Relaxed structures: Sr2ZnO2I2

In Sr2ZnO2I2, one Zn atom in 6 was replaced by Al, Cd or Sb. All runs used one cell of 42 atoms, in which the atoms and the lattice relaxed.

Al substituting for Zn in Sr2ZnO2I2 (C2/m), 1 in 6, spin-polarized, relaxed in HSE06:
42
Lattice="1.2732 6.2631 7.4134 1.2732 -6.2631 7.4134 11.5857 0 -0.0511" pbc="T T T"
O 1.569 -0.08 0.362
Sr 8.326 -0.005 1.459
I 5.08 -0.004 2.49
I 10.818 2.143 2.561
I 10.835 -1.985 2.716
I 2.052 0.043 4.821
I 7.759 2.062 4.843
I 7.787 -2.12 4.933
Sr 10.295 4.135 5.81
Sr 10.435 -4.216 5.92
Sr 4.574 -2.084 5.94
Sr 10.399 0.034 5.899
Sr 4.54 2.108 5.927
O 11.118 -2.094 6.912
O 11.11 2.15 6.91
O 5.294 -4.227 6.96
O 5.306 0.025 6.951
O 5.307 4.206 6.962
Zn 7.071 -4.212 7.378
Zn 1.278 -2.082 7.404
Zn 7.071 0.02 7.378
Zn 1.278 2.513 7.404
Zn 7.071 4.215 7.378
Al 1.278 5.573 7.404
O 8.847 -4.227 7.797
O 3.024 -2.094 7.844
O 8.836 0.025 7.806
O 3.031 2.15 7.846
O 8.834 4.206 7.794
Sr 3.707 -4.216 8.837
Sr 9.568 -2.084 8.816
Sr 9.601 2.108 8.83
Sr 3.743 0.034 8.857
Sr 3.846 4.135 8.947
I 6.354 -2.12 9.824
I 12.089 0.043 9.935
I 6.382 2.062 9.914
I 3.306 -1.985 12.041
I 3.323 2.143 12.196
I 9.062 -0.004 12.267
Sr 5.816 -0.005 13.297
O 12.573 -0.08 14.394

Al substituting for Zn in Sr2ZnO2I2 (C2/m), 1 in 6, spin-polarized, relaxed in PBEsol:
42
Lattice="1.2863 6.1545 7.0836 1.2863 -6.1545 7.0836 11.5827 0 -0.0271" pbc="T T T"
O 1.591 -0.082 0.347
Sr 8.316 -0.011 1.497
I 5.09 0.003 2.449
I 10.841 2.082 2.481
I 10.869 -1.979 2.669
I 2.043 0.036 4.575
I 7.773 2.034 4.583
I 7.803 -2.074 4.66
Sr 10.307 4.074 5.512
Sr 10.442 -4.15 5.626
Sr 4.596 -2.05 5.596
Sr 10.418 0.043 5.618
Sr 4.559 2.077 5.577
O 5.315 -4.154 6.636
O 11.123 -2.057 6.634
O 5.325 0.029 6.625
O 11.12 2.122 6.637
O 5.326 4.132 6.641
Zn 7.082 -4.148 7.061
Zn 1.291 -2.05 7.074
Zn 7.082 0.027 7.061
Zn 1.291 2.524 7.074
Zn 7.082 4.139 7.061
Al 1.291 5.464 7.074
O 8.85 -4.154 7.485
O 3.042 -2.057 7.488
O 8.84 0.029 7.497
O 3.045 2.122 7.484
O 8.839 4.132 7.481
Sr 3.723 -4.15 8.496
Sr 9.569 -2.05 8.526
Sr 3.747 0.043 8.504
Sr 9.606 2.077 8.544
Sr 3.858 4.074 8.61
I 6.361 -2.074 9.462
I 12.122 0.036 9.546
I 6.392 2.034 9.538
I 3.296 -1.979 11.453
I 3.324 2.082 11.64
I 9.074 0.002 11.673
Sr 5.849 -0.011 12.624
O 12.574 -0.082 13.774

Al substituting for Zn in Sr2ZnO2I2 (C2/m), 1 in 6, spin-polarized, relaxed in r2SCAN:
42
Lattice="1.2761 6.2589 7.2738 1.2761 -6.2589 7.2738 11.6327 0 -0.0536" pbc="T T T"
O 1.575 -0.093 0.354
Sr 8.348 -0.011 1.473
I 5.098 -0.002 2.47
I 10.866 2.133 2.498
I 10.89 -1.996 2.687
I 2.05 0.051 4.736
I 7.794 2.064 4.727
I 7.823 -2.115 4.821
Sr 10.339 4.136 5.661
Sr 10.485 -4.221 5.789
Sr 4.604 -2.082 5.788
Sr 10.45 0.041 5.771
Sr 4.566 2.113 5.769
O 5.326 -4.229 6.817
O 11.165 -2.092 6.785
O 5.336 0.031 6.807
O 11.159 2.161 6.784
O 5.338 4.203 6.823
Zn 7.097 -4.216 7.238
Zn 7.097 0.028 7.238
Zn 7.097 4.21 7.237
Zn 1.281 -2.081 7.264
Zn 1.281 2.535 7.264
Al 1.281 5.546 7.264
O 8.869 -4.229 7.658
O 3.03 -2.092 7.69
O 8.858 0.031 7.668
O 3.036 2.161 7.691
O 8.857 4.203 7.652
Sr 3.71 -4.221 8.686
Sr 9.59 -2.082 8.687
Sr 3.744 0.041 8.704
Sr 9.628 2.113 8.706
Sr 3.855 4.136 8.814
I 6.371 -2.115 9.654
I 12.144 0.051 9.739
I 6.4 2.064 9.748
I 3.304 -1.996 11.788
I 9.096 -0.002 12.005
I 3.329 2.133 11.977
Sr 5.846 -0.011 13.002
O 12.62 -0.093 14.121

Cd substituting for Zn in Sr2ZnO2I2 (C2/m), 1 in 6, relaxed in HSE06:
{"group": "C2/m", "cell": {"a": 14.729, "b": 12.556, "c": 11.795, "beta": 100.75}, "sites": [["Cd", "2a", 0, 0, 0], ["I", "4i", 0.1733, 0.5, 0.1014], ["I", "4i", 0.1749, 0, 0.6012], ["I", "8j", 0.171, 0.1658, 0.1003], ["I", "8j", 0.175, 0.3344, 0.6027], ["O", "4i", 0.0296, 0.5, 0.3572], ["O", "4i", 0.0343, 0, 0.8403], ["O", "8j", 0.0294, 0.3338, 0.8568], ["O", "8j", 0.0304, 0.17, 0.3583], ["Sr", "4i", 0.0998, 0, 0.3123], ["Sr", "4i", 0.1011, 0.5, 0.8079], ["Sr", "8j", 0.1022, 0.3343, 0.3072], ["Sr", "8j", 0.1024, 0.168, 0.8031], ["Zn", "2d", 0, 0.5, 0.5], ["Zn", "4g", 0, 0.3333, 0], ["Zn", "4h", 0, 0.171, 0.5]]}

Cd substituting for Zn in Sr2ZnO2I2 (C2/m), 1 in 6, relaxed in PBEsol:
{"group": "C2/m", "cell": {"a": 14.226, "b": 12.374, "c": 11.738, "beta": 101.2}, "sites": [["Cd", "2a", 0, 0, 0], ["I", "4i", 0.1749, 0.5, 0.1012], ["I", "4i", 0.1762, 0, 0.6013], ["I", "8j", 0.1737, 0.1661, 0.1005], ["I", "8j", 0.1766, 0.3346, 0.6018], ["O", "4i", 0.0299, 0.5, 0.3569], ["O", "4i", 0.0352, 0, 0.8401], ["O", "8j", 0.0301, 0.3337, 0.8567], ["O", "8j", 0.0309, 0.1699, 0.358], ["Sr", "4i", 0.1035, 0, 0.3133], ["Sr", "4i", 0.1054, 0.5, 0.8091], ["Sr", "8j", 0.1059, 0.3344, 0.3085], ["Sr", "8j", 0.1066, 0.1683, 0.8046], ["Zn", "2d", 0, 0.5, 0.5], ["Zn", "4g", 0, 0.3338, 0], ["Zn", "4h", 0, 0.1709, 0.5]]}

Cd substituting for Zn in Sr2ZnO2I2 (C2/m), 1 in 6, relaxed in r2SCAN:
{"group": "C2/m", "cell": {"a": 14.542, "b": 12.561, "c": 11.815, "beta": 100.82}, "sites": [["Cd", "2a", 0, 0, 0], ["I", "4i", 0.1733, 0.5, 0.1012], ["I", "4i", 0.1746, 0, 0.6012], ["I", "8j", 0.1713, 0.1659, 0.1002], ["I", "8j", 0.175, 0.3343, 0.6023], ["O", "4i", 0.0297, 0.5, 0.3576], ["O", "4i", 0.0348, 0, 0.8401], ["O", "8j", 0.0296, 0.3338, 0.8573], ["O", "8j", 0.0305, 0.17, 0.3588], ["Sr", "4i", 0.1014, 0, 0.3132], ["Sr", "4i", 0.1031, 0.5, 0.8088], ["Sr", "8j", 0.1039, 0.3343, 0.3082], ["Sr", "8j", 0.1044, 0.1682, 0.8041], ["Zn", "2d", 0, 0.5, 0.5], ["Zn", "4g", 0, 0.3336, 0], ["Zn", "4h", 0, 0.171, 0.5]]}

Sb substituting for Zn in Sr2ZnO2I2 (C2/m), 1 in 6, spin-polarized, relaxed in HSE06:
{"group": "C2/m", "cell": {"a": 14.817, "b": 12.527, "c": 11.849, "beta": 100.38}, "sites": [["I", "4i", 0.1715, 0.5, 0.1004], ["I", "4i", 0.1774, 0, 0.603], ["I", "8j", 0.1718, 0.3348, 0.5987], ["I", "8j", 0.1809, 0.1644, 0.1055], ["O", "4i", 0.0292, 0.5, 0.3568], ["O", "4i", 0.0341, 0, 0.8332], ["O", "8j", 0.0282, 0.3325, 0.8571], ["O", "8j", 0.0306, 0.171, 0.359], ["Sb", "2a", 0, 0, 0], ["Sr", "4i", 0.0998, 0, 0.3179], ["Sr", "4i", 0.1001, 0.5, 0.8074], ["Sr", "8j", 0.102, 0.1698, 0.8009], ["Sr", "8j", 0.1024, 0.3349, 0.3061], ["Zn", "2d", 0, 0.5, 0.5], ["Zn", "4g", 0, 0.3316, 0], ["Zn", "4h", 0, 0.1751, 0.5]]}

Sb substituting for Zn in Sr2ZnO2I2 (C2/m), 1 in 6, spin-polarized, relaxed in PBEsol:
{"group": "C2/m", "cell": {"a": 14.334, "b": 12.331, "c": 11.799, "beta": 100.86}, "sites": [["I", "4i", 0.1748, 0.5, 0.1005], ["I", "4i", 0.1778, 0, 0.6028], ["I", "8j", 0.175, 0.3349, 0.5995], ["I", "8j", 0.1821, 0.1652, 0.1041], ["O", "4i", 0.03, 0.5, 0.3571], ["O", "4i", 0.0343, 0, 0.8308], ["O", "8j", 0.0278, 0.3329, 0.8566], ["O", "8j", 0.0316, 0.1716, 0.3592], ["Sb", "2a", 0, 0, 0], ["Sr", "4i", 0.1032, 0.5, 0.8085], ["Sr", "4i", 0.1041, 0, 0.3191], ["Sr", "8j", 0.1052, 0.1699, 0.8019], ["Sr", "8j", 0.107, 0.335, 0.3077], ["Zn", "2d", 0, 0.5, 0.5], ["Zn", "4g", 0, 0.3315, 0], ["Zn", "4h", 0, 0.1748, 0.5]]}

Sb substituting for Zn in Sr2ZnO2I2 (C2/m), 1 in 6, spin-polarized, relaxed in r2SCAN:
{"group": "C2/m", "cell": {"a": 14.663, "b": 12.534, "c": 11.859, "beta": 100.37}, "sites": [["I", "4i", 0.1715, 0.5, 0.1001], ["I", "4i", 0.177, 0, 0.603], ["I", "8j", 0.1719, 0.3347, 0.5986], ["I", "8j", 0.1814, 0.1655, 0.1053], ["O", "4i", 0.0295, 0.5, 0.3573], ["O", "4i", 0.0341, 0, 0.8323], ["O", "8j", 0.028, 0.3325, 0.8573], ["O", "8j", 0.0309, 0.171, 0.3594], ["Sb", "2a", 0, 0, 0], ["Sr", "4i", 0.1013, 0.5, 0.808], ["Sr", "4i", 0.1018, 0, 0.3186], ["Sr", "8j", 0.1034, 0.1699, 0.8018], ["Sr", "8j", 0.1042, 0.3349, 0.3071], ["Zn", "2d", 0, 0.5, 0.5], ["Zn", "4g", 0, 0.3319, 0], ["Zn", "4h", 0, 0.1745, 0.5]]}
